Relaxed structures from a DFT study of one Nb atom on free-standing monolayer h-BN with a six-atom hole (one ring)

They can include metastable forms and reference structures, such as a clean host or a free molecule. Learned potentials proposed many of the starting structures, and made any amorphous part.

A slab (B33N33Nb, net moment 1 μB), relaxed in r2SCAN+rVV10:
67
Lattice="14.9964 0 0 -7.4982 12.9873 0 0 0 14" pbc="T T F"
N 3.76 0.696 0.047
N 8.714 0.721 0.048
N 11.19 0.727 0.032
B 7.481 1.447 0.049
B 12.462 1.393 0.024
B 5.027 1.452 0.049
B 9.957 1.45 0.038
B 2.8 1.617 0.038
N -0.026 2.742 0.023
N 12.47 2.837 0.02
N 2.469 2.908 0.031
N 4.984 2.895 0.043
N 7.475 2.893 0.043
N 9.966 2.889 0.033
B -1.235 3.512 0.019
B 1.127 3.547 0.024
B 3.754 3.646 0.034
B 6.24 3.624 0.039
B 8.728 3.617 0.034
B 11.233 3.586 0.023
N -1.268 5 0.017
N 1.212 5.016 0.021
N 11.226 5.037 0.018
N 3.727 5.065 0.028
N 6.226 5.065 0.03
N 8.723 5.061 0.025
B -2.511 5.744 0.016
B -0.037 5.743 0.019
B 2.452 5.763 0.024
B 4.979 5.791 0.026
B 7.481 5.787 0.023
B 9.983 5.774 0.018
N -2.524 7.202 0.017
N -0.025 7.197 0.022
N 2.475 7.214 0.024
N 4.975 7.231 0.022
N 7.473 7.233 0.016
N 9.972 7.222 0.013
B -3.772 7.948 0.016
B -1.275 7.923 0.023
B 1.218 7.929 0.026
B 6.223 7.948 0.018
B 3.724 7.957 0.024
B 8.728 7.951 0.013
N -3.786 9.393 0.021
N -1.274 9.369 0.03
N 1.229 9.376 0.033
N 3.742 9.411 0.028
N 6.219 9.405 0.017
N 8.715 9.409 0.012
B 7.469 10.05 0.014
B -2.529 10.092 0.031
B -0.027 10.091 0.037
B 2.476 10.108 0.035
B -5.033 10.188 0.02
B 4.988 10.175 0.025
N -2.53 11.536 0.041
N -0.026 11.538 0.046
N 2.483 11.549 0.041
N -5.084 11.597 0.03
N 5.046 11.632 0.031
B -3.832 12.199 0.039
B -1.282 12.248 0.048
B 1.226 12.264 0.046
B 3.739 12.28 0.036
Nb 6.744 12.884 0.028
N 6.235 0.717 0.053

A slab (B33N33Nb, net moment 1 μB), relaxed in r2SCAN+rVV10:
67
Lattice="14.9964 0 0 -7.4982 12.9873 0 0 0 14" pbc="T T F"
N 3.724 0.71 7.017
N 6.229 0.72 7.018
N 8.729 0.722 7.014
N 11.226 0.711 7.008
B 4.984 1.442 7.017
B 7.474 1.443 7.014
B 2.541 1.47 7.012
B 9.944 1.454 7.007
B 12.179 1.643 6.997
N -0.021 2.812 6.995
N 2.473 2.869 7.009
N 4.978 2.882 7.014
N 7.479 2.886 7.009
N 9.98 2.895 6.997
N 12.496 2.934 6.985
B -1.168 3.595 6.988
B 1.174 3.561 7.001
B 3.729 3.61 7.01
B 6.227 3.612 7.009
B 8.72 3.619 6.999
B 11.208 3.654 6.987
N 1.239 5.039 6.999
N -1.245 5.054 6.986
N 3.738 5.051 7.007
N 6.234 5.051 7.003
N 8.736 5.053 6.992
N 11.24 5.068 6.982
B -2.486 5.78 6.983
B 0.005 5.777 6.992
B 2.483 5.774 7.003
B 4.987 5.785 7.004
B 7.482 5.777 6.996
B 9.985 5.782 6.985
N -2.499 7.222 6.986
N 0.004 7.226 6.995
N 2.506 7.227 7.003
N 5.004 7.23 7.003
N 7.494 7.213 6.994
N 9.998 7.212 6.985
B -3.753 7.943 6.988
B -1.245 7.945 6.994
B 1.257 7.948 7.002
B 8.745 7.925 6.99
B 3.761 7.967 7.005
B 6.256 7.962 7
N -3.762 9.39 6.995
N -1.253 9.39 7.001
N 1.26 9.393 7.008
N 3.785 9.415 7.008
N 6.286 9.408 7.002
N 8.755 9.354 6.995
B -5.023 10.112 6.998
B -2.511 10.104 7.003
B 0.005 10.104 7.008
B 2.525 10.111 7.01
B 7.541 10.123 7
B 5.057 10.189 7.007
N -2.54 11.549 7.011
N -5.115 11.568 7.006
N -0.004 11.551 7.015
N 2.53 11.556 7.014
N 5.119 11.62 7.009
B -3.824 12.246 7.012
B 3.845 12.216 7.011
B -1.272 12.261 7.015
B 1.264 12.256 7.015
Nb -7.048 12.413 7.007

A slab (B33N33Nb, net moment 1 μB), relaxed in r2SCAN+rVV10:
67
Lattice="14.9964 0 0 -7.4982 12.9873 0 0 0 14" pbc="T T F"
N 3.759 0.706 6.999
N 6.255 0.717 7
N 8.755 0.714 7.002
N 11.26 0.705 7.002
B 5.041 1.449 7
B 7.511 1.438 7.001
B 10.001 1.437 7.002
B 12.444 1.464 7.001
B 2.806 1.638 6.999
N 0.009 2.806 6.997
N 2.489 2.929 6.999
N 5.005 2.89 7.001
N 7.505 2.881 7.001
N 10.006 2.877 7.001
N 12.512 2.864 7
B -1.186 3.555 6.998
B 1.157 3.59 6.998
B 3.777 3.649 7
B 6.265 3.614 7.002
B 8.758 3.607 7.002
B 11.256 3.605 7
N -1.251 5.033 6.999
N 1.234 5.049 6.998
N 6.249 5.048 7.003
N 8.75 5.046 7.002
N 11.247 5.046 7.001
N 3.745 5.063 7
B -2.495 5.768 7
B -0.017 5.771 6.999
B 2.474 5.774 7
B 4.999 5.777 7.002
B 7.503 5.772 7.003
B 9.998 5.78 7.001
N -2.517 7.221 7
N -0.015 7.221 6.999
N 2.487 7.217 7.001
N 4.987 7.207 7.003
N 7.491 7.208 7.002
N 9.981 7.225 7.001
B -1.268 7.942 6.999
B 1.233 7.939 7
B 3.741 7.938 7.002
B 6.24 7.92 7.003
B -3.773 7.961 7
B 8.729 7.957 7.002
N 6.23 9.349 7.003
N -3.796 9.41 6.999
N -1.272 9.388 6.999
N 1.241 9.385 7
N 3.75 9.384 7.003
N 8.699 9.403 7.001
B -2.537 10.105 6.999
B -0.017 10.099 7
B 2.499 10.098 7.002
B 5.011 10.107 7.003
B 7.444 10.118 7.001
B -5.068 10.183 6.999
N -0.007 11.545 7
N 2.528 11.544 7.002
N -5.13 11.615 6.998
N -2.542 11.55 6.998
N 5.103 11.562 7.003
B -3.857 12.211 6.998
B 3.812 12.241 7.003
B -1.275 12.25 6.999
B 1.26 12.255 7.001
Nb 7.034 12.41 6.999
